Relaxed surfaces of CaTe2Tl2 (R-3m)

Miller indices refer to the conventional cell with roughly a = 4.6 Å, c = 28.5 Å. A slab's termination, or an adsorbate's site, needn't be the most stable one. Unless it was free, the lattice is the bulk crystal's, which may come from another functional.

A (0001) slab (2 Ca, 4 Te and 4 Tl atoms), relaxed in r2SCAN+rVV10:
10
Lattice="4.5897 0 0 -2.2948 3.9748 0 0 0 31.5335" pbc="T T F"
Tl 0 0 7.473
Te 2.295 1.325 9.307
Ca 0 2.65 11.099
Te 0 0 12.896
Tl 2.295 1.325 14.686
Tl 0 2.65 16.848
Te 0 0 18.638
Ca 2.295 1.325 20.435
Te 0 2.65 22.226
Tl 0 0 24.061
